Relaxed point defects in La4TeO5 (P-3m1)

Each is one defect in a periodic cell, named by the atoms that it adds and removes. Nearby atoms may have rearranged, and its site needn't be the most stable one. Unless it was free, the lattice is the bulk crystal's, which may come from another functional.

La in place of one O atom (La29O34Te7, charge -3, atomic moments summing to 1 μB), loosely relaxed in r2SCAN:
70
Lattice="-8.0976 -7.0127 0 -10.122 3.5064 0 0 0 -13.612" pbc="T T T"
O -12.139 -0.021 -13.586
La -12.179 -4.684 -12.2
La -14.114 -1.178 -12.217
La -2.051 -1.215 -12.228
La -10.162 -1.127 -12.208
La -6.044 -1.142 -12.202
La -8.107 2.298 -12.191
La -8.096 -4.661 -11.997
O -16.153 -2.341 -11.764
O -8.113 -2.275 -11.757
O -10.156 -5.903 -11.726
O -12.115 -2.384 -11.678
O -4.066 -2.36 -11.686
O -6.078 1.168 -11.672
O -10.165 1.198 -11.645
O -2.132 -1.273 -9.85
O -13.976 -1.1 -9.861
O -10.304 -1.083 -9.851
O -12.164 -4.796 -9.835
O -5.906 -1.068 -9.838
O -8.158 2.301 -9.829
La -15.877 -2.474 -9.298
La -8.114 -1.948 -9.303
La -10.287 -6.004 -9.246
La -12.117 -2.457 -9.208
La -4.117 -2.407 -9.183
La -10.128 1.206 -9.202
La -6.143 1.213 -9.173
La -8.047 -4.614 -8.242
Te -12.152 -0.004 -6.759
Te -14.156 -3.506 -6.708
Te -10.253 -3.416 -6.658
Te -8.106 0.023 -6.704
Te -4.072 -0.005 -6.742
Te -10.129 3.368 -6.683
Te -5.889 -3.405 -6.625
La -12.148 -4.694 -4.409
La -8.094 -4.673 -4.394
La -14.143 -1.187 -4.388
La -2.057 -1.178 -4.408
La -10.115 -1.139 -4.399
La -6.106 -1.146 -4.404
La -8.08 2.359 -4.418
O -10.101 -5.859 -3.792
O -12.127 -2.356 -3.774
O -8.113 -2.354 -3.782
O -16.195 -2.31 -3.781
O -4.073 -2.339 -3.777
O -10.134 1.193 -3.787
O -6.073 1.174 -3.786
O -12.129 -4.713 -2.029
O -8.098 -4.68 -2.039
O -14.148 -1.179 -1.999
O -10.119 -1.153 -2.009
O -6.108 -1.16 -2.022
O -2.057 -1.182 -2.005
O -8.088 2.365 -2.046
La -10.088 -5.844 -1.356
La -12.117 -2.384 -1.388
La -4.101 -2.342 -1.393
La -10.101 1.205 -1.4
La -6.084 1.182 -1.388
La -8.109 -2.369 -1.346
La -16.206 -2.319 -1.344
O -14.119 -3.544 -0.091
O -10.142 -3.517 -0.113
O -6.064 -3.486 -0.113
O -8.123 0.098 -0.069
O -10.114 3.457 -0.115
O -4.11 -0.035 -0.039

La in place of one O atom (La29O34Te7, charge +2, atomic moments summing to 0.7 μB), loosely relaxed in r2SCAN:
70
Lattice="-8.0976 -7.0127 0 -10.122 3.5064 0 0 0 -13.612" pbc="T T T"
O -10.312 -3.554 -13.551
O -14.1 -3.382 -13.523
O -12.005 -0.205 -13.541
La -6.081 -1.165 -12.152
La -2.03 -1.215 -12.165
La -12.208 -4.634 -12.07
La -8.13 -4.626 -12.128
La -14.104 -1.166 -12.093
La -10.155 -1.234 -12.071
La -8.036 2.344 -12.119
O -10.108 -5.89 -11.616
O -16.235 -2.321 -11.619
O -4.02 -2.311 -11.589
O -10.095 1.196 -11.616
O -8.093 -2.357 -11.548
O -6.109 1.166 -11.519
O -12.148 -2.346 -11.402
O -8.115 -4.671 -9.761
O -6.069 -1.177 -9.757
O -2.015 -1.188 -9.774
O -8.093 2.359 -9.753
O -12.145 -4.707 -9.714
O -14.194 -1.155 -9.735
O -10.106 -1.156 -9.715
La -10.116 -5.865 -9.133
La -16.208 -2.329 -9.127
La -8.086 -2.336 -9.095
La -4.049 -2.329 -9.119
La -10.118 1.181 -9.127
La -6.08 1.157 -9.084
La -12.149 -2.343 -9.042
Te -18.216 -3.505 -6.779
Te -14.173 -3.498 -6.793
Te -10.117 -3.516 -6.793
Te -6.05 -3.506 -6.805
Te -12.14 -0.002 -6.793
Te -8.116 -0.009 -6.799
Te -4.048 0.014 -6.815
La -8.085 -4.581 -4.574
La -2.096 -1.214 -4.594
La -8.007 2.297 -4.565
La -12.132 -4.664 -4.492
La -14.168 -1.178 -4.472
La -10.129 -1.167 -4.482
La -6.064 -1.162 -4.518
O -8.062 -2.352 -3.882
O -12.144 -2.326 -3.871
O -4.031 -2.314 -3.854
O -6.081 1.172 -3.886
O -16.207 -2.349 -3.757
O -10.111 -5.87 -3.727
O -10.127 1.188 -3.727
La -0.052 -0.017 -2.451
O -12.301 -4.62 -2.084
O -10.072 -1.333 -2.07
O -6.068 -1.162 -2.121
O -14.068 -1.058 -2.063
O -8.083 -4.696 -1.953
O -8.119 2.352 -1.961
O -1.998 -1.162 -1.731
La -7.992 -2.4 -1.462
La -6.161 1.137 -1.454
La -12.149 -2.328 -1.425
La -4.06 -2.244 -1.443
La -10.504 -5.653 -1.239
La -15.901 -2.137 -1.246
La -10.059 0.756 -1.241
O -5.988 -3.412 -0.068
O -8.083 -0.106 -0.061
O -4.197 0.132 -0.066

La in place of one O atom (La29O34Te7, charge +4, atomic moments summing to 0.6 μB), loosely relaxed in r2SCAN:
70
Lattice="-8.0976 -7.0127 0 -10.122 3.5064 0 0 0 -13.612" pbc="T T T"
O -14.032 -3.648 -13.558
O -4.23 -0.042 -13.547
O -8.057 0.183 -13.548
O -12.153 0.011 -13.295
La -8.094 -4.674 -12.263
La -2.137 -1.295 -12.089
La -14.006 -1.187 -12.094
La -10.189 -1.005 -12.092
La -12.238 -4.721 -12.019
La -6.066 -1.071 -12.019
La -8.021 2.28 -12.017
O -10.152 -5.873 -11.727
O -16.148 -2.353 -11.739
O -8.115 -2.287 -11.732
O -12.055 -2.403 -11.561
O -4.156 -2.384 -11.549
O -10.118 1.286 -11.548
O -6.077 1.169 -11.374
O -8.095 -4.673 -9.809
O -14.138 -1.189 -9.774
O -2.068 -1.186 -9.767
O -10.129 -1.126 -9.771
O -12.143 -4.698 -9.693
O -6.099 -1.161 -9.692
O -8.086 2.35 -9.692
La -10.103 -5.846 -9.154
La -16.203 -2.322 -9.157
La -8.114 -2.35 -9.159
La -12.162 -2.33 -9.081
La -4.044 -2.333 -9.076
La -10.129 1.158 -9.075
La -6.075 1.169 -8.93
Te -10.246 -3.43 -6.898
Te -5.952 -3.445 -6.892
Te -10.133 3.367 -6.895
Te -14.191 -3.474 -6.719
Te -12.15 0.01 -6.714
Te -8.127 -0.046 -6.72
Te -3.996 0.005 -6.714
La -8.11 -4.677 -5.226
La -12.111 -4.686 -4.454
La -6.107 -1.197 -4.455
La -8.107 2.377 -4.453
La -14.183 -1.185 -4.412
La -10.107 -1.172 -4.412
La -2.028 -1.155 -4.415
O -6.063 1.164 -3.858
O -12.066 -2.363 -3.793
O -4.108 -2.395 -3.798
O -10.137 1.247 -3.792
O -9.832 -5.751 -3.634
O -8.166 -2.634 -3.633
O -16.409 -2.142 -3.626
La -8.072 -4.673 -2.27
O -12.174 -4.716 -2.05
O -2.186 -1.274 -1.954
O -6.094 -1.124 -2.048
O -8.05 2.327 -2.045
O -13.991 -1.258 -1.94
O -10.136 -0.976 -1.939
La -4.21 -2.461 -1.452
La -6.068 1.167 -1.469
La -11.96 -2.421 -1.448
La -10.149 1.369 -1.449
La -10.556 -6.12 -1.138
La -15.725 -2.589 -1.125
La -8.116 -1.814 -1.129
O -8.115 -6.545 -0.55
O -9.691 -3.732 -0.563
O -6.45 -3.75 -0.535

La in place of one O atom (La29O34Te7, charge -2, atomic moments summing to 0.5 μB), loosely relaxed in r2SCAN:
70
Lattice="-8.0976 -7.0127 0 -10.122 3.5064 0 0 0 -13.612" pbc="T T T"
O -12.121 -0.007 -13.594
La -12.167 -4.674 -12.214
La -14.132 -1.186 -12.231
La -6.023 -1.16 -12.203
La -2.041 -1.217 -12.216
La -10.149 -1.118 -12.209
La -8.092 2.307 -12.201
La -8.108 -4.657 -12.013
O -10.179 -5.899 -11.69
O -12.122 -2.371 -11.652
O -16.152 -2.347 -11.708
O -8.102 -2.27 -11.741
O -6.068 1.168 -11.662
O -4.046 -2.397 -11.642
O -10.134 1.221 -11.619
O -12.271 -4.712 -9.828
O -2.115 -1.276 -9.832
O -14.017 -1.244 -9.846
O -5.87 -1.111 -9.83
O -10.278 -1.049 -9.838
O -8.012 2.373 -9.828
La -8.103 -1.944 -9.311
La -10.346 -6.005 -9.248
La -4.08 -2.458 -9.18
La -15.987 -2.417 -9.238
La -12.046 -2.411 -9.187
La -6.142 1.12 -9.152
La -10.076 1.245 -9.197
La -8.124 -4.588 -8.241
Te -14.155 -3.511 -6.763
Te -12.134 -0.004 -6.795
Te -4.079 -0.02 -6.76
Te -5.904 -3.416 -6.667
Te -8.118 0.023 -6.721
Te -10.13 3.371 -6.702
Te -10.318 -3.397 -6.635
La -12.159 -4.708 -4.407
La -8.1 -4.671 -4.396
La -14.144 -1.189 -4.409
La -6.103 -1.153 -4.414
La -2.055 -1.178 -4.427
La -10.121 -1.133 -4.404
La -8.082 2.364 -4.427
O -10.109 -5.857 -3.801
O -12.138 -2.362 -3.789
O -4.067 -2.35 -3.802
O -16.193 -2.308 -3.794
O -8.115 -2.349 -3.792
O -10.127 1.197 -3.803
O -6.081 1.17 -3.794
O -12.138 -4.713 -2.017
O -8.099 -4.676 -2.045
O -14.151 -1.185 -2.008
O -10.119 -1.158 -2.016
O -6.103 -1.167 -2.026
O -2.049 -1.177 -2.025
O -8.083 2.369 -2.04
La -10.085 -5.849 -1.37
La -12.122 -2.374 -1.406
La -8.109 -2.365 -1.354
La -16.217 -2.312 -1.364
La -4.081 -2.341 -1.417
La -10.103 1.202 -1.417
La -6.088 1.167 -1.397
O -10.139 -3.51 -0.081
O -6.05 -3.491 -0.089
O -8.127 0.086 -0.062
O -10.131 3.472 -0.098
O -14.121 -3.53 -0.046
O -4.099 -0.07 -0.032

La in place of one Te atom (La29O35Te6, charge +1, atomic moments summing to 1.1 μB), loosely relaxed in r2SCAN:
70
Lattice="-8.0976 -7.0127 0 -10.122 3.5064 0 0 0 -13.612" pbc="T T T"
O -14.048 -3.48 -13.572
O -12.173 -0.063 -13.56
O -0.121 -0.003 -13.586
O -10.196 -3.482 -13.509
La -8.177 -4.655 -12.277
La -2.042 -1.175 -12.253
La -8.063 2.314 -12.301
La -12.193 -4.609 -12.182
La -10.144 -1.252 -12.207
La -6.085 -1.18 -12.169
La -14.078 -1.127 -12.213
O -16.192 -2.308 -11.781
O -10.099 1.138 -11.713
O -10.176 -5.848 -11.632
O -8.096 -2.338 -11.578
O -4.065 -2.325 -11.564
O -6.068 1.153 -11.591
O -12.148 -2.324 -11.478
O -8.125 -4.647 -9.9
O -2.036 -1.193 -9.86
O -8.062 2.336 -9.936
O -12.178 -4.651 -9.76
O -10.122 -1.205 -9.785
O -14.146 -1.147 -9.796
O -6.089 -1.17 -9.737
La -16.202 -2.322 -9.427
La -10.117 1.16 -9.368
La -10.125 -5.856 -9.294
La -8.113 -2.342 -9.168
La -4.053 -2.342 -9.156
La -6.08 1.176 -9.176
La -12.152 -2.33 -9.1
Te -10.064 -3.653 -6.799
Te -6.198 -3.676 -6.824
La -17.818 -3.544 -6.774
Te -14.389 -3.48 -6.814
Te -3.918 -0.015 -6.814
Te -12.046 0.143 -6.813
Te -8.191 0.192 -6.803
La -12.172 -4.683 -4.464
La -6.084 -1.159 -4.51
La -14.174 -1.144 -4.454
La -10.119 -1.182 -4.44
La -8.114 -4.697 -4.26
La -1.986 -1.161 -4.316
La -8.125 2.364 -4.203
O -12.161 -2.339 -3.881
O -4.087 -2.345 -3.851
O -10.182 -5.837 -3.758
O -8.096 -2.304 -3.83
O -6.065 1.159 -3.817
O -16.155 -2.281 -3.702
O -10.113 1.086 -3.701
O -12.157 -4.667 -2.057
O -6.076 -1.153 -2.134
O -14.158 -1.161 -2.029
O -10.138 -1.206 -2.011
O -2.037 -1.204 -1.971
O -8.122 -4.655 -1.906
O -8.092 2.361 -1.851
La -12.166 -2.356 -1.452
La -10.171 -5.874 -1.373
La -8.059 -2.26 -1.421
La -4.122 -2.337 -1.437
La -6.011 1.119 -1.409
La -16.168 -2.265 -1.327
La -10.147 1.119 -1.341
O -6.044 -3.391 -0.087
O -4.1 -0.02 -0.083
O -8.031 -0.076 -0.041

La in place of one Te atom (La29O35Te6, charge +3, atomic moments summing to 1 μB), loosely relaxed in r2SCAN:
70
Lattice="-8.0976 -7.0127 0 -10.122 3.5064 0 0 0 -13.612" pbc="T T T"
O -14.12 -3.493 -13.548
O -12.181 -0.109 -13.51
La -12.272 -4.611 -12.253
La -8.035 -4.631 -12.272
La -2.021 -1.24 -12.285
La -10.169 -1.269 -12.207
La -14.093 -1.146 -12.175
La -6.057 -1.138 -12.151
La -8.074 2.389 -12.229
O -10.157 -5.848 -11.803
O -10.107 1.128 -11.678
O -16.164 -2.294 -11.613
O -8.08 -2.331 -11.585
O -12.159 -2.348 -11.477
O -4.008 -2.301 -11.539
O -6.116 1.178 -11.546
O -8.117 -4.67 -9.884
O -12.202 -4.648 -9.82
O -10.121 -1.211 -9.776
O -1.948 -1.131 -9.779
O -8.12 2.367 -9.816
O -6.062 -1.163 -9.729
O -14.15 -1.142 -9.743
La -10.196 -5.78 -9.515
La -10.078 1.095 -9.36
La -16.186 -2.313 -9.271
La -8.082 -2.348 -9.175
La -4.042 -2.327 -9.154
La -6.1 1.189 -9.158
La -12.16 -2.341 -9.113
Te -10.016 -3.75 -6.819
Te -6.159 -3.639 -6.791
Te -14.275 -3.487 -6.79
Te -3.95 -0.006 -6.798
La -0.835 -0.013 -6.82
Te -8.183 0.134 -6.81
Te -12.018 0.228 -6.771
La -12.139 -4.682 -4.452
La -14.176 -1.184 -4.459
La -6.096 -1.177 -4.496
La -10.12 -1.155 -4.447
La -8.064 -4.618 -4.25
La -8.076 2.337 -4.346
La -2.09 -1.248 -4.097
O -12.13 -2.342 -3.895
O -6.053 1.154 -3.868
O -10.062 -5.904 -3.823
O -4.103 -2.376 -3.794
O -16.203 -2.331 -3.793
O -8.119 -2.32 -3.83
O -10.113 1.17 -3.747
O -12.107 -4.687 -2.062
O -14.169 -1.196 -2.056
O -6.097 -1.186 -2.132
O -10.137 -1.148 -2.061
O -8.047 2.339 -2.007
O -8.112 -4.647 -1.928
O -2.05 -1.19 -1.809
La -12.134 -2.327 -1.465
La -16.163 -2.35 -1.384
La -4.185 -2.391 -1.367
La -8.104 -2.243 -1.396
La -6.033 1.093 -1.441
La -10.136 -5.803 -1.33
La -10.022 1.143 -1.345
O -8.053 -0.034 -0.116
O -18.102 -3.507 0.001
O -10.196 -3.41 0.001
O -6.036 -3.441 -0.023
O -4.22 -0.022 -0.036

La in place of one Te atom (La29O35Te6, charge +5), loosely relaxed in r2SCAN:
70
Lattice="-8.0976 -7.0127 0 -10.122 3.5064 0 0 0 -13.612" pbc="T T T"
O -10.295 -3.325 -13.596
O -12.318 0.005 -13.518
O -5.846 -3.357 -13.387
La -2.077 -1.259 -12.504
La -8.051 -4.538 -12.357
La -12.229 -4.584 -12.26
La -10.259 -1.176 -12.172
La -8.145 2.202 -12.236
La -5.966 -1.189 -12.105
La -14.17 -1.091 -12.139
O -10.114 -5.885 -11.784
O -16.256 -2.412 -11.765
O -8.117 -2.264 -11.683
O -6.076 1.135 -11.617
O -12.247 -2.322 -11.498
O -10.3 1.245 -11.459
O -3.816 -2.188 -11.208
O -8.139 -4.579 -9.985
O -8.05 2.21 -9.852
O -12.171 -4.628 -9.841
O -14.331 -1.221 -9.753
O -10.184 -1.218 -9.776
O -6.12 -1.219 -9.706
La -10.136 -5.686 -9.517
La -16.338 -2.469 -9.399
La -8.165 -2.323 -9.241
La -10.008 1.089 -9.17
La -6.035 1.147 -9.188
La -12.241 -2.335 -9.137
La -4.31 -2.526 -8.965
O -0.295 -0.078 -8.477
Te -3.769 -0.038 -6.914
Te -6.361 -3.828 -6.778
Te -10.062 -3.661 -6.825
Te -14.354 -3.55 -6.849
Te -8.096 0.022 -6.818
Te -12.097 0.105 -6.835
La -8.546 -6.556 -6.467
La -12.105 -4.715 -4.539
La -14.248 -1.293 -4.505
La -6.126 -1.191 -4.486
La -10.192 -1.138 -4.52
La -7.979 2.225 -4.382
La -2.223 -1.358 -4.261
O -9.868 -5.999 -4.019
La -8.061 -4.458 -4.037
O -12.183 -2.41 -3.95
O -10.156 1.291 -3.954
O -4.208 -2.463 -3.872
O -16.365 -2.447 -3.865
O -5.974 1.105 -3.885
O -8.182 -2.191 -3.777
O -12.011 -4.773 -2.158
O -14.262 -1.285 -2.122
O -6.161 -1.183 -2.076
O -10.249 -1.1 -2.146
O -7.992 2.246 -2.08
O -2.162 -1.232 -1.984
O -8.073 -4.563 -1.754
La -12.182 -2.394 -1.509
La -10.093 1.199 -1.501
La -10.106 -5.917 -1.404
La -16.135 -2.526 -1.364
La -4.234 -2.461 -1.448
La -5.947 1.111 -1.443
La -8.247 -2.08 -1.332
O -10.126 3.321 -0.223
O -14.08 -3.604 -0.131
O -4.115 -0.13 -0.052
O -8.327 0.057 -0.066

La in place of one Te atom (La29O35Te6, charge -1, atomic moments summing to 1.1 μB), relaxed in r2SCAN:
70
Lattice="-8.0976 -7.0127 0 -10.122 3.5064 0 0 0 -13.612" pbc="T T T"
O -14.054 -3.47 -13.593
O -12.194 -0.051 -13.575
O -10.205 -3.466 -13.514
La -8.178 -4.633 -12.27
La -8.045 2.302 -12.272
La -12.192 -4.593 -12.154
La -14.104 -1.16 -12.177
La -10.144 -1.232 -12.197
La -6.083 -1.186 -12.17
La -2.056 -1.189 -12.246
O -16.252 -2.325 -11.816
O -10.149 -5.862 -11.656
O -10.132 1.139 -11.716
O -8.099 -2.316 -11.606
O -4.083 -2.319 -11.595
O -6.047 1.126 -11.631
O -12.131 -2.3 -11.51
O -8.111 -4.587 -9.926
O -2.08 -1.212 -9.865
O -8.129 2.197 -9.939
O -12.053 -4.696 -9.764
O -10.119 -1.22 -9.795
O -6.107 -1.15 -9.752
O -14.139 -1.039 -9.795
La -16.185 -2.402 -9.422
La -10.049 -5.881 -9.277
La -10.16 1.162 -9.34
La -8.123 -2.329 -9.178
La -4.082 -2.319 -9.157
La -6.07 1.258 -9.203
La -12.232 -2.372 -9.129
Te -6.204 -3.687 -6.825
Te -10.071 -3.633 -6.789
La -17.559 -3.481 -6.815
Te -14.322 -3.489 -6.777
Te -3.95 -0.006 -6.813
Te -12.089 0.103 -6.804
Te -8.181 0.197 -6.804
La -6.085 -1.16 -4.497
La -12.178 -4.678 -4.448
La -14.18 -1.151 -4.432
La -10.12 -1.176 -4.431
La -1.963 -1.155 -4.35
La -8.118 -4.712 -4.257
La -8.141 2.399 -4.225
O -12.154 -2.33 -3.857
O -4.103 -2.353 -3.845
O -8.098 -2.292 -3.819
O -6.049 1.138 -3.803
O -10.196 -5.839 -3.747
O -10.128 1.073 -3.692
O -16.159 -2.251 -3.645
O -6.082 -1.158 -2.111
O -12.16 -4.663 -2.043
O -14.153 -1.159 -2.016
O -10.135 -1.205 -1.999
O -2.047 -1.211 -2.002
O -8.136 -4.649 -1.89
O -8.084 2.366 -1.846
La -10.174 -5.892 -1.363
La -12.165 -2.349 -1.43
La -8.072 -2.26 -1.414
La -4.113 -2.343 -1.431
La -6.017 1.125 -1.405
La -16.176 -2.275 -1.3
La -10.145 1.145 -1.336
O -6.051 -3.404 -0.08
O -4.086 -0.033 -0.104
O -8.041 -0.059 -0.048
O -0.145 -0.048 -0.042

La in place of one Te atom (La29O35Te6, charge -3, atomic moments summing to 1.1 μB), loosely relaxed in r2SCAN:
70
Lattice="-8.0976 -7.0127 0 -10.122 3.5064 0 0 0 -13.612" pbc="T T T"
O -10.2 -3.453 -13.573
O -14.149 -3.458 -13.499
O -18.069 -3.438 -13.545
O -12.177 -0.078 -13.541
La -8.085 -4.667 -12.264
La -2.064 -1.22 -12.315
La -8.053 2.398 -12.262
La -12.213 -4.636 -12.2
La -14.131 -1.153 -12.192
La -10.153 -1.245 -12.223
La -6.05 -1.151 -12.177
O -10.13 -5.851 -11.783
O -10.076 1.138 -11.76
O -4.076 -2.359 -11.612
O -16.181 -2.285 -11.602
O -8.108 -2.321 -11.642
O -6.093 1.171 -11.605
O -12.15 -2.322 -11.535
O -1.98 -1.317 -9.976
O -8.115 -4.608 -9.913
O -8.006 2.342 -9.882
O -12.184 -4.532 -9.808
O -10.13 -1.214 -9.819
O -6.181 -1.227 -9.762
O -14.142 -1.128 -9.779
La -10.195 -5.948 -9.405
La -10.074 1.197 -9.383
La -16.265 -2.355 -9.264
La -8.143 -2.367 -9.189
La -4.057 -2.268 -9.212
La -5.984 1.131 -9.19
La -12.169 -2.301 -9.133
Te -10.065 -3.717 -6.812
Te -6.122 -3.603 -6.822
Te -14.268 -3.494 -6.814
La -0.667 -0.177 -6.791
Te -3.903 -0.067 -6.809
Te -12.052 0.195 -6.822
Te -8.188 0.161 -6.837
La -6.064 -1.119 -4.472
La -12.146 -4.787 -4.392
La -14.083 -1.139 -4.446
La -10.176 -1.133 -4.403
La -8.076 -4.666 -4.286
La -8.137 2.412 -4.325
La -2.042 -1.197 -4.166
O -12.12 -2.477 -3.863
O -4.288 -2.452 -3.849
O -8.136 -2.29 -3.808
O -6.171 1.202 -3.829
O -10.093 -5.698 -3.665
O -16.156 -2.275 -3.748
O -9.994 1.131 -3.685
O -6.123 -1.196 -2.071
O -14.182 -1.2 -2.001
O -10.101 -1.203 -1.979
O -12.197 -4.629 -1.944
O -8.097 -4.642 -1.9
O -8.06 2.375 -1.927
O -1.933 -1.133 -1.741
La -12.16 -2.293 -1.457
La -4.097 -2.345 -1.483
La -16.18 -2.305 -1.37
La -8.083 -2.287 -1.406
La -10.062 1.116 -1.351
La -6.037 1.087 -1.439
La -10.203 -5.795 -1.342
O -8.024 -0.037 -0.087
O -6.022 -3.461 -0.026
O -4.166 -0.037 -0.025

La in place of one Te atom (La29O35Te6, charge +2, atomic moments summing to 1.5 μB), loosely relaxed in r2SCAN:
70
Lattice="-8.0976 -7.0127 0 -10.122 3.5064 0 0 0 -13.612" pbc="T T T"
O -14.025 -3.479 -13.578
O -12.189 -0.068 -13.573
O -10.201 -3.46 -13.492
La -8.193 -4.647 -12.278
La -8.073 2.286 -12.294
La -12.191 -4.595 -12.183
La -10.145 -1.25 -12.198
La -6.082 -1.188 -12.158
La -2.044 -1.184 -12.228
La -14.077 -1.13 -12.224
O -16.199 -2.323 -11.789
O -10.111 1.137 -11.684
O -10.18 -5.853 -11.637
O -8.097 -2.346 -11.568
O -4.055 -2.325 -11.552
O -6.075 1.154 -11.59
O -12.15 -2.318 -11.471
O -8.13 -4.666 -9.897
O -8.088 2.333 -9.913
O -12.177 -4.655 -9.757
O -14.164 -1.157 -9.805
O -10.122 -1.195 -9.771
O -2.02 -1.184 -9.826
O -6.092 -1.173 -9.73
La -16.185 -2.32 -9.463
La -10.154 -5.848 -9.297
La -10.125 1.144 -9.332
La -8.113 -2.348 -9.171
La -4.055 -2.342 -9.153
La -6.086 1.168 -9.178
La -12.153 -2.333 -9.105
Te -10.028 -3.676 -6.797
Te -6.198 -3.676 -6.83
Te -14.363 -3.489 -6.813
La -17.629 -3.261 -6.755
Te -3.924 -0.019 -6.82
Te -12.071 0.112 -6.811
Te -8.2 0.224 -6.801
La -12.141 -4.688 -4.457
La -14.194 -1.175 -4.457
La -6.077 -1.161 -4.508
La -10.138 -1.161 -4.446
La -2.035 -1.189 -4.343
La -8.14 -4.609 -4.222
La -8.059 2.29 -4.176
O -4.079 -2.357 -3.867
O -12.167 -2.344 -3.887
O -10.131 -5.866 -3.773
O -16.249 -2.348 -3.764
O -8.107 -2.283 -3.823
O -6.038 1.152 -3.809
O -10.114 1.15 -3.737
O -12.127 -4.677 -2.063
O -14.201 -1.194 -2.06
O -6.073 -1.156 -2.137
O -10.149 -1.177 -2.031
O -2.056 -1.22 -2.004
O -8.127 -4.638 -1.887
O -8.075 2.342 -1.844
La -12.169 -2.358 -1.458
La -10.168 -5.905 -1.372
La -4.13 -2.354 -1.437
La -8.065 -2.229 -1.399
La -10.168 1.133 -1.353
La -5.976 1.109 -1.384
La -16.194 -2.284 -1.334
O -6.039 -3.387 -0.086
O -4.102 -0.033 -0.096
O -8.031 -0.086 -0.026
O -0.133 -0.027 -0.014

La in place of one Te atom (La29O35Te6, charge +4, atomic moments summing to 0.3 μB), loosely relaxed in r2SCAN:
70
Lattice="-8.0976 -7.0127 0 -10.122 3.5064 0 0 0 -13.612" pbc="T T T"
O -10.291 -3.309 -13.603
O -5.933 -3.403 -13.467
O -12.29 -0.001 -13.514
La -2.106 -1.272 -12.372
La -8.064 -4.546 -12.348
La -12.216 -4.597 -12.246
La -10.259 -1.183 -12.17
La -14.182 -1.127 -12.171
La -8.125 2.212 -12.241
La -6.019 -1.2 -12.141
O -10.114 -5.863 -11.802
O -16.259 -2.411 -11.764
O -8.131 -2.271 -11.667
O -6.074 1.133 -11.622
O -12.24 -2.338 -11.498
O -10.238 1.216 -11.523
O -3.982 -2.304 -11.382
O -8.124 -4.585 -9.979
O -8.048 2.233 -9.863
O -12.165 -4.652 -9.833
O -14.287 -1.218 -9.768
O -10.187 -1.204 -9.771
O -6.113 -1.207 -9.729
La -10.127 -5.748 -9.494
La -16.31 -2.442 -9.384
La -8.161 -2.324 -9.23
La -10.064 1.14 -9.2
La -6.042 1.144 -9.19
La -4.236 -2.477 -9.059
La -12.223 -2.341 -9.136
O -0.184 -0.023 -8.409
Te -3.766 -0.032 -6.88
Te -6.315 -3.784 -6.782
Te -10.058 -3.667 -6.81
Te -14.351 -3.549 -6.842
Te -12.112 0.081 -6.825
Te -8.115 0.051 -6.822
La -8.492 -6.537 -6.426
La -12.1 -4.721 -4.523
La -14.249 -1.284 -4.498
La -6.121 -1.186 -4.489
La -10.194 -1.132 -4.515
La -7.985 2.224 -4.362
La -2.223 -1.359 -4.277
O -9.879 -5.996 -4
La -8.078 -4.448 -4.044
O -4.205 -2.459 -3.857
O -16.381 -2.443 -3.867
O -12.184 -2.412 -3.936
O -5.983 1.112 -3.87
O -10.155 1.288 -3.935
O -8.178 -2.184 -3.774
O -12.02 -4.774 -2.144
O -14.264 -1.28 -2.112
O -6.149 -1.178 -2.079
O -10.246 -1.097 -2.14
O -8.006 2.259 -2.061
O -2.163 -1.249 -2.007
O -8.103 -4.568 -1.777
La -12.177 -2.399 -1.5
La -10.114 1.2 -1.469
La -10.112 -5.957 -1.381
La -16.165 -2.496 -1.365
La -4.227 -2.449 -1.428
La -5.956 1.115 -1.431
La -8.236 -2.092 -1.334
O -10.143 3.345 -0.24
O -14.086 -3.594 -0.116
O -4.104 -0.121 -0.062
O -8.27 0.035 -0.076

La in place of one Te atom (La29O35Te6, charge -2, atomic moments summing to 0.6 μB), relaxed in r2SCAN:
70
Lattice="-8.0976 -7.0127 0 -10.122 3.5064 0 0 0 -13.612" pbc="T T T"
O -10.202 -3.459 -13.586
O -18.079 -3.44 -13.581
O -12.185 -0.084 -13.556
O -14.154 -3.471 -13.521
La -8.079 -4.656 -12.26
La -2.072 -1.219 -12.287
La -12.217 -4.646 -12.184
La -14.126 -1.158 -12.177
La -10.154 -1.247 -12.208
La -6.048 -1.145 -12.16
La -8.053 2.398 -12.248
O -10.123 -5.852 -11.781
O -10.078 1.138 -11.753
O -4.076 -2.364 -11.605
O -16.183 -2.289 -11.605
O -8.107 -2.316 -11.641
O -6.102 1.171 -11.602
O -12.151 -2.326 -11.532
O -8.113 -4.605 -9.913
O -1.975 -1.318 -9.949
O -8.012 2.343 -9.875
O -12.182 -4.532 -9.795
O -10.128 -1.214 -9.809
O -6.178 -1.228 -9.751
O -14.141 -1.136 -9.772
La -10.18 -5.932 -9.408
La -10.069 1.195 -9.367
La -16.269 -2.355 -9.255
La -8.142 -2.367 -9.175
La -4.058 -2.28 -9.196
La -5.99 1.133 -9.182
La -12.167 -2.299 -9.121
Te -10.081 -3.733 -6.808
Te -6.147 -3.596 -6.81
Te -14.292 -3.526 -6.812
La -0.674 -0.15 -6.811
Te -3.907 -0.007 -6.795
Te -8.151 0.14 -6.819
Te -12.041 0.194 -6.787
La -14.151 -1.189 -4.465
La -5.995 -1.135 -4.471
La -12.167 -4.759 -4.399
La -10.11 -1.179 -4.43
La -8.078 -4.664 -4.288
La -8.184 2.37 -4.332
La -2.043 -1.068 -4.203
O -12.123 -2.36 -3.856
O -4.113 -2.479 -3.822
O -16.158 -2.296 -3.761
O -8.11 -2.279 -3.815
O -6.18 1.197 -3.839
O -10.104 -5.661 -3.656
O -10.113 1.075 -3.68
O -6.1 -1.207 -2.096
O -12.199 -4.631 -1.975
O -14.147 -1.186 -2.029
O -10.135 -1.196 -2.001
O -8.082 2.359 -1.96
O -8.09 -4.64 -1.908
O -1.962 -1.17 -1.788
La -6.048 1.087 -1.452
La -16.176 -2.311 -1.377
La -12.156 -2.325 -1.431
La -8.083 -2.277 -1.408
La -4.112 -2.34 -1.443
La -10.189 -5.798 -1.335
La -10.059 1.132 -1.335
O -8.024 -0.042 -0.112
O -6.02 -3.46 -0.048
O -4.165 -0.035 -0.026
